Relaxed surfaces of InZr3 (Pmma)

Miller indices refer to the conventional cell with roughly a = 4.5 Å, b = 4.5 Å, c = 26.9 Å. A slab's termination, or an adsorbate's site, needn't be the most stable one. Unless it was free, the lattice is the bulk crystal's, which may come from another functional.

A (001) slab (6 In and 18 Zr atoms), relaxed in r2SCAN:
24
Lattice="4.4369 0 0 0 4.4739 0 0 0 39.8397" pbc="T T F"
Zr 2.218 1.118 7.601
In 0 3.355 7.551
Zr 0 1.118 9.75
Zr 2.218 3.355 9.753
Zr 2.218 1.118 12.041
In 0 3.355 12.007
Zr 0 1.118 14.238
Zr 2.218 3.355 14.235
Zr 2.218 1.118 16.467
In 0 3.355 16.501
Zr 0 1.118 18.765
Zr 2.218 3.355 18.76
Zr 2.218 1.118 21.079
Zr 0 3.355 21.075
In 0 1.118 23.339
Zr 2.218 3.355 23.373
Zr 2.218 1.118 25.605
Zr 0 3.355 25.602
In 0 1.118 27.833
Zr 2.218 3.355 27.799
Zr 2.218 1.118 30.086
Zr 0 3.355 30.089
Zr 2.218 3.355 32.239
In 0 1.118 32.289

A (116) slab (24 In and 72 Zr atoms), relaxed in r2SCAN:
96
Lattice="6.3009 0 0 -0.157 33.0376 0 0 0 22.8323" pbc="T T F"
In 2.318 1.252 7.372
In 5.334 6.762 7.37
In 3.811 20.463 7.409
In 5.315 28.756 7.396
Zr 5.518 1.177 7.489
In 3.749 9.456 7.532
In 0.662 14.925 7.471
Zr 0.679 20.362 7.525
Zr 0.544 31.499 7.511
Zr 0.694 3.909 7.593
Zr 2.195 17.703 7.602
Zr 5.402 17.686 7.623
Zr 0.679 25.984 7.649
Zr 3.659 26.013 7.595
Zr 3.779 31.517 7.566
Zr 3.791 4.101 7.691
Zr 2.112 6.701 7.66
Zr 2.244 12.194 7.704
Zr 5.353 12.196 7.717
Zr 3.818 14.895 7.655
Zr 2.159 23.192 7.696
Zr 5.345 23.305 7.726
Zr 2.16 28.764 7.668
Zr 0.611 9.427 7.773
Zr 3.924 2.123 9.94
Zr 3.805 18.606 10.025
Zr 5.338 26.976 10.029
Zr 2.18 32.423 9.971
In 5.345 32.47 10.033
Zr 0.754 2.196 10.087
In 2.278 4.878 10.136
Zr 5.449 4.967 10.085
Zr 3.782 7.675 10.12
Zr 2.233 15.906 10.101
Zr 5.397 15.898 10.119
In 0.659 18.646 10.101
Zr 2.205 21.412 10.099
Zr 5.422 21.43 10.052
Zr 3.747 24.256 10.133
Zr 0.608 29.738 10.063
Zr 3.782 29.719 10.071
In 0.655 7.717 10.25
Zr 5.366 10.468 10.219
Zr 0.646 13.149 10.161
In 3.788 13.167 10.201
Zr 0.653 24.242 10.216
In 2.187 27 10.164
Zr 2.221 10.413 10.25
Zr 0.778 0.346 12.614
Zr 3.923 0.402 12.582
In 5.489 3.097 12.583
Zr 5.333 19.61 12.616
In 2.199 30.685 12.631
Zr 2.362 3.139 12.712
Zr 0.695 5.848 12.748
In 3.866 5.937 12.696
Zr 5.39 8.619 12.745
In 3.8 16.852 12.668
Zr 2.24 19.596 12.7
Zr 3.782 22.44 12.733
In 5.327 25.206 12.731
Zr 3.754 27.946 12.731
Zr 0.59 27.954 12.713
Zr 5.341 30.703 12.671
In 0.642 11.383 12.799
Zr 2.205 14.133 12.762
Zr 5.378 14.114 12.769
Zr 0.649 16.877 12.803
Zr 0.565 22.422 12.78
Zr 2.181 25.246 12.807
Zr 2.22 8.691 12.892
Zr 3.807 11.429 12.862
Zr 5.533 1.387 15.059
Zr 2.353 6.714 15.141
Zr 0.642 20.547 15.106
Zr 3.828 20.66 15.137
Zr 0.634 31.657 15.115
Zr 3.743 31.658 15.128
Zr 4.031 4.113 15.172
Zr 5.449 6.905 15.24
Zr 3.827 15.089 15.165
Zr 2.327 17.839 15.237
Zr 5.308 17.868 15.183
Zr 3.792 26.149 15.231
Zr 0.585 26.166 15.21
Zr 2.169 28.957 15.177
In 2.395 1.358 15.301
Zr 0.625 9.638 15.343
Zr 2.208 12.335 15.266
Zr 5.443 12.353 15.321
Zr 5.308 23.49 15.307
In 0.672 15.096 15.437
In 2.176 23.389 15.424
In 5.325 28.927 15.361
In 0.81 4.053 15.463
In 3.826 9.562 15.46
